Relaxed structures from a DFT study of the step I* + H* → HI(g) (at facing atoms of two dimer rows (Ge-I and Ge-H)) on otherwise clean Ge(001)-2×1

They can include metastable forms, forms that only their symmetry keeps from distorting, and reference structures, such as a clean host or a free molecule. Many lattices were held, and may come from another functional. Learned potentials proposed many of the starting structures, and made any amorphous part.

A slab (112 Ge, 33 H and 1 I atoms), relaxed in r2SCAN+rVV10 with the first 64 atoms held:
146
Lattice="16.001 0 0 0 16.001 0 0 0 22" pbc="T T F"
H 2 0.829 4.75
H 6 0.829 4.75
H 10.001 0.829 4.75
H 14.001 0.829 4.75
H 2 3.171 4.75
H 6 3.171 4.75
H 10.001 3.171 4.75
H 14.001 3.171 4.75
H 2 4.829 4.75
H 6 4.829 4.75
H 10.001 4.829 4.75
H 14.001 4.829 4.75
H 2 7.171 4.75
H 6 7.171 4.75
H 10.001 7.171 4.75
H 14.001 7.171 4.75
H 2 8.83 4.75
H 6 8.83 4.75
H 10.001 8.83 4.75
H 14.001 8.83 4.75
H 2 11.172 4.75
H 6 11.172 4.75
H 10.001 11.172 4.75
H 14.001 11.172 4.75
H 2 12.83 4.75
H 6 12.83 4.75
H 10.001 12.83 4.75
H 14.001 12.83 4.75
H 2 15.172 4.75
H 6 15.172 4.75
H 10.001 15.172 4.75
H 14.001 15.172 4.75
Ge 2 2 5.75
Ge 6 2 5.75
Ge 10.001 2 5.75
Ge 14.001 2 5.75
Ge 2 6 5.75
Ge 6 6 5.75
Ge 10.001 6 5.75
Ge 14.001 6 5.75
Ge 2 10.001 5.75
Ge 6 10.001 5.75
Ge 10.001 10.001 5.75
Ge 14.001 10.001 5.75
Ge 2 14.001 5.75
Ge 6 14.001 5.75
Ge 10.001 14.001 5.75
Ge 14.001 14.001 5.75
Ge 0 2 7.164
Ge 4 2 7.164
Ge 8.001 2 7.164
Ge 12.001 2 7.164
Ge 0 6 7.164
Ge 4 6 7.164
Ge 8.001 6 7.164
Ge 12.001 6 7.164
Ge 0 10.001 7.164
Ge 4 10.001 7.164
Ge 8.001 10.001 7.164
Ge 12.001 10.001 7.164
Ge 0 14.001 7.164
Ge 4 14.001 7.164
Ge 8.001 14.001 7.164
Ge 12.001 14.001 7.164
Ge 4.069 0 8.583
Ge 7.994 0 8.577
Ge 12.059 0 8.578
Ge 15.983 0 8.588
Ge 4.024 4.003 8.585
Ge 7.955 3.999 8.58
Ge 12.006 3.996 8.573
Ge 15.93 4.002 8.583
Ge 4.072 8 8.579
Ge 8 8.001 8.58
Ge 12.05 8 8.579
Ge 15.968 8.001 8.581
Ge 4.024 11.998 8.585
Ge 7.955 12.002 8.58
Ge 12.007 12.004 8.573
Ge 15.93 12 8.582
Ge 2.037 0.001 9.909
Ge 10.032 0.001 9.909
Ge 1.966 3.996 9.904
Ge 9.982 4.007 9.918
Ge 2.025 8.002 9.885
Ge 10.033 8.001 9.922
Ge 1.966 12.006 9.903
Ge 9.983 11.993 9.918
Ge 6.037 0 10.091
Ge 14.022 0 10.095
Ge 5.988 3.998 10.087
Ge 13.956 3.998 10.086
Ge 6.038 8 10.088
Ge 14.012 8 10.093
Ge 5.988 12.003 10.087
Ge 13.956 12.003 10.086
Ge 1.995 2.004 11.312
Ge 10.001 1.998 11.302
Ge 2.005 6.013 11.288
Ge 9.983 5.997 11.307
Ge 2.005 9.99 11.288
Ge 9.983 10.003 11.309
Ge 1.995 13.998 11.311
Ge 10.002 14.003 11.299
Ge 6.078 5.996 11.548
Ge 6.078 10.005 11.546
Ge 6.024 2.001 11.556
Ge 13.971 2.001 11.558
Ge 13.938 5.994 11.554
Ge 13.937 10.007 11.553
Ge 6.026 14 11.558
Ge 13.971 14 11.559
Ge 3.966 6.005 12.837
Ge 3.966 9.996 12.837
Ge 3.935 1.852 12.897
Ge 11.896 1.878 12.919
Ge 0.064 2.115 12.894
Ge 8.097 2.143 12.915
Ge 0.049 5.831 12.856
Ge 8.141 5.921 12.911
Ge 11.874 6.161 12.932
Ge 11.875 9.84 12.933
Ge 8.139 10.08 12.912
Ge 0.049 10.163 12.854
Ge 0.063 13.878 12.894
Ge 8.101 13.86 12.914
Ge 3.934 14.149 12.896
Ge 11.894 14.125 12.917
Ge 8.989 0.001 13.693
Ge 2.99 3.944 13.716
Ge 10.982 4.015 13.685
Ge 0.772 7.997 13.687
Ge 10.981 11.986 13.684
Ge 2.99 12.057 13.715
Ge 0.981 15.997 13.693
Ge 3.247 8.001 14.069
Ge 8.812 8.001 14.06
Ge 3.379 -0.001 14.526
Ge 11.38 0.001 14.535
Ge 0.587 3.993 14.515
Ge 8.6 4.028 14.523
Ge 0.587 12 14.515
Ge 8.6 11.974 14.523
Ge 11.356 8 14.612
H 3.605 8.001 15.563
I 7.495 8 16.294

A slab (112 Ge, 33 H and 1 I atoms), relaxed in rev-vdW-DF2 with the first 64 atoms held:
146
Lattice="16.001 0 0 0 16.001 0 0 0 22" pbc="T T F"
H 2 0.829 4.75
H 6 0.829 4.75
H 10.001 0.829 4.75
H 14.001 0.829 4.75
H 2 3.171 4.75
H 6 3.171 4.75
H 10.001 3.171 4.75
H 14.001 3.171 4.75
H 2 4.829 4.75
H 6 4.829 4.75
H 10.001 4.829 4.75
H 14.001 4.829 4.75
H 2 7.171 4.75
H 6 7.171 4.75
H 10.001 7.171 4.75
H 14.001 7.171 4.75
H 2 8.83 4.75
H 6 8.83 4.75
H 10.001 8.83 4.75
H 14.001 8.83 4.75
H 2 11.172 4.75
H 6 11.172 4.75
H 10.001 11.172 4.75
H 14.001 11.172 4.75
H 2 12.83 4.75
H 6 12.83 4.75
H 10.001 12.83 4.75
H 14.001 12.83 4.75
H 2 15.172 4.75
H 6 15.172 4.75
H 10.001 15.172 4.75
H 14.001 15.172 4.75
Ge 2 2 5.75
Ge 6 2 5.75
Ge 10.001 2 5.75
Ge 14.001 2 5.75
Ge 2 6 5.75
Ge 6 6 5.75
Ge 10.001 6 5.75
Ge 14.001 6 5.75
Ge 2 10.001 5.75
Ge 6 10.001 5.75
Ge 10.001 10.001 5.75
Ge 14.001 10.001 5.75
Ge 2 14.001 5.75
Ge 6 14.001 5.75
Ge 10.001 14.001 5.75
Ge 14.001 14.001 5.75
Ge 0 2 7.164
Ge 4 2 7.164
Ge 8.001 2 7.164
Ge 12.001 2 7.164
Ge 0 6 7.164
Ge 4 6 7.164
Ge 8.001 6 7.164
Ge 12.001 6 7.164
Ge 0 10.001 7.164
Ge 4 10.001 7.164
Ge 8.001 10.001 7.164
Ge 12.001 10.001 7.164
Ge 0 14.001 7.164
Ge 4 14.001 7.164
Ge 8.001 14.001 7.164
Ge 12.001 14.001 7.164
Ge 4.07 0 8.631
Ge 7.997 0.001 8.618
Ge 12.061 0 8.627
Ge 15.987 0.001 8.628
Ge 4.018 4.002 8.625
Ge 7.953 3.999 8.627
Ge 12.003 3.994 8.611
Ge 15.929 4.001 8.629
Ge 4.07 8 8.626
Ge 8.003 8.001 8.621
Ge 12.054 8 8.626
Ge 15.973 8.001 8.622
Ge 4.019 11.998 8.625
Ge 7.954 12.003 8.627
Ge 12.004 12.006 8.61
Ge 15.928 12.001 8.629
Ge 2.033 0.001 10.003
Ge 10.028 0.001 10.004
Ge 1.968 3.996 9.994
Ge 9.986 4.003 10.008
Ge 2.023 8.003 9.982
Ge 10.031 8.002 10.013
Ge 1.968 12.007 9.993
Ge 9.987 11.993 10.007
Ge 6.045 0 10.165
Ge 14.029 0 10.17
Ge 5.98 3.998 10.16
Ge 13.947 3.997 10.157
Ge 6.041 8.001 10.16
Ge 14.022 8 10.17
Ge 5.98 12.003 10.161
Ge 13.947 12.004 10.157
Ge 9.999 1.998 11.446
Ge 2.01 6.011 11.429
Ge 9.985 5.993 11.439
Ge 2.01 9.995 11.432
Ge 9.986 10.007 11.445
Ge 9.998 14.001 11.439
Ge 1.992 2.006 11.454
Ge 1.991 13.996 11.452
Ge 6.028 2.002 11.665
Ge 13.966 2.002 11.665
Ge 6.087 5.997 11.657
Ge 13.933 5.991 11.662
Ge 6.086 10.004 11.655
Ge 13.932 10.009 11.66
Ge 6.028 14 11.667
Ge 13.965 13.999 11.668
Ge 0.034 5.787 13.011
Ge 3.983 6.002 13.006
Ge 3.984 10.005 13.007
Ge 0.032 10.205 13.01
Ge 3.948 1.825 13.057
Ge 11.908 1.855 13.091
Ge 0.044 2.141 13.06
Ge 8.083 2.169 13.086
Ge 8.135 5.895 13.078
Ge 11.885 6.19 13.094
Ge 11.888 9.812 13.1
Ge 8.132 10.101 13.081
Ge 8.087 13.828 13.083
Ge 0.045 13.851 13.06
Ge 11.903 14.147 13.086
Ge 3.945 14.183 13.056
Ge 0.743 7.997 13.849
Ge 2.973 3.932 13.908
Ge 10.969 4.018 13.871
Ge 10.968 11.984 13.873
Ge 2.973 12.074 13.909
Ge 0.985 15.997 13.872
Ge 8.995 15.999 13.876
Ge 8.817 7.998 14.225
Ge 3.24 8.003 14.253
Ge 3.409 0.003 14.774
Ge 11.416 -0.001 14.787
Ge 0.538 3.992 14.773
Ge 8.554 4.032 14.784
Ge 0.538 12.001 14.774
Ge 8.553 11.967 14.784
Ge 11.372 7.999 14.854
H 3.615 8.002 15.76
I 7.462 7.995 16.472

A slab (112 Ge, 33 H and 1 I atoms), relaxed in PBEsol with the first 64 atoms held:
146
Lattice="16.001 0 0 0 16.001 0 0 0 22" pbc="T T F"
H 2 0.829 4.75
H 6 0.829 4.75
H 10.001 0.829 4.75
H 14.001 0.829 4.75
H 2 3.171 4.75
H 6 3.171 4.75
H 10.001 3.171 4.75
H 14.001 3.171 4.75
H 2 4.829 4.75
H 6 4.829 4.75
H 10.001 4.829 4.75
H 14.001 4.829 4.75
H 2 7.171 4.75
H 6 7.171 4.75
H 10.001 7.171 4.75
H 14.001 7.171 4.75
H 2 8.83 4.75
H 6 8.83 4.75
H 10.001 8.83 4.75
H 14.001 8.83 4.75
H 2 11.172 4.75
H 6 11.172 4.75
H 10.001 11.172 4.75
H 14.001 11.172 4.75
H 2 12.83 4.75
H 6 12.83 4.75
H 10.001 12.83 4.75
H 14.001 12.83 4.75
H 2 15.172 4.75
H 6 15.172 4.75
H 10.001 15.172 4.75
H 14.001 15.172 4.75
Ge 2 2 5.75
Ge 6 2 5.75
Ge 10.001 2 5.75
Ge 14.001 2 5.75
Ge 2 6 5.75
Ge 6 6 5.75
Ge 10.001 6 5.75
Ge 14.001 6 5.75
Ge 2 10.001 5.75
Ge 6 10.001 5.75
Ge 10.001 10.001 5.75
Ge 14.001 10.001 5.75
Ge 2 14.001 5.75
Ge 6 14.001 5.75
Ge 10.001 14.001 5.75
Ge 14.001 14.001 5.75
Ge 0 2 7.164
Ge 4 2 7.164
Ge 8.001 2 7.164
Ge 12.001 2 7.164
Ge 0 6 7.164
Ge 4 6 7.164
Ge 8.001 6 7.164
Ge 12.001 6 7.164
Ge 0 10.001 7.164
Ge 4 10.001 7.164
Ge 8.001 10.001 7.164
Ge 12.001 10.001 7.164
Ge 0 14.001 7.164
Ge 4 14.001 7.164
Ge 8.001 14.001 7.164
Ge 12.001 14.001 7.164
Ge 4.076 0 8.597
Ge 7.996 0.001 8.588
Ge 12.062 0 8.592
Ge 15.984 0.001 8.6
Ge 4.021 4.003 8.597
Ge 7.951 3.999 8.593
Ge 12.004 3.996 8.585
Ge 15.925 4.002 8.597
Ge 4.074 8 8.592
Ge 8.001 8.001 8.591
Ge 12.055 8 8.593
Ge 15.969 8.001 8.592
Ge 4.022 11.998 8.597
Ge 7.952 12.003 8.593
Ge 12.005 12.004 8.584
Ge 15.925 12.001 8.597
Ge 2.039 0.001 9.934
Ge 10.032 0.001 9.936
Ge 1.964 3.996 9.93
Ge 9.98 4.006 9.946
Ge 2.025 8.003 9.91
Ge 10.033 8.001 9.948
Ge 1.964 12.007 9.929
Ge 9.981 11.993 9.945
Ge 6.044 0 10.114
Ge 14.025 0.001 10.119
Ge 5.984 3.996 10.108
Ge 13.95 3.998 10.11
Ge 6.041 8.001 10.109
Ge 14.017 8.001 10.118
Ge 5.984 12.005 10.109
Ge 13.951 12.005 10.109
Ge 10.001 1.996 11.347
Ge 2.003 6.014 11.331
Ge 9.98 5.997 11.349
Ge 2.004 9.991 11.332
Ge 10.001 14.003 11.342
Ge 1.995 2.004 11.356
Ge 9.981 10.004 11.352
Ge 1.994 13.999 11.354
Ge 6.029 2 11.588
Ge 13.967 2.001 11.591
Ge 6.085 5.995 11.578
Ge 13.932 5.994 11.587
Ge 6.084 10.006 11.577
Ge 13.933 10.008 11.585
Ge 6.03 14.001 11.591
Ge 13.967 14.001 11.593
Ge 3.941 1.83 12.941
Ge 0.057 2.13 12.942
Ge 0.043 5.806 12.9
Ge 3.971 6.003 12.878
Ge 3.972 10.001 12.879
Ge 0.043 10.187 12.898
Ge 0.059 13.863 12.943
Ge 3.94 14.173 12.941
Ge 11.898 1.862 12.973
Ge 8.095 2.159 12.968
Ge 8.138 5.909 12.969
Ge 11.873 6.18 12.979
Ge 11.875 9.824 12.982
Ge 8.136 10.09 12.969
Ge 8.099 13.841 12.966
Ge 11.895 14.142 12.969
Ge 9.008 0 13.723
Ge 2.965 3.933 13.737
Ge 10.957 4.017 13.708
Ge 0.771 7.997 13.702
Ge 10.956 11.987 13.707
Ge 2.966 12.07 13.739
Ge 1.001 15.997 13.717
Ge 3.239 8.002 14.101
Ge 8.83 8 14.104
Ge 3.384 0.001 14.602
Ge 11.386 0 14.615
Ge 0.577 3.991 14.593
Ge 8.589 4.029 14.604
Ge 0.578 12.002 14.594
Ge 8.589 11.972 14.604
Ge 11.359 8.002 14.683
H 3.596 8.001 15.606
I 7.605 7.997 16.389
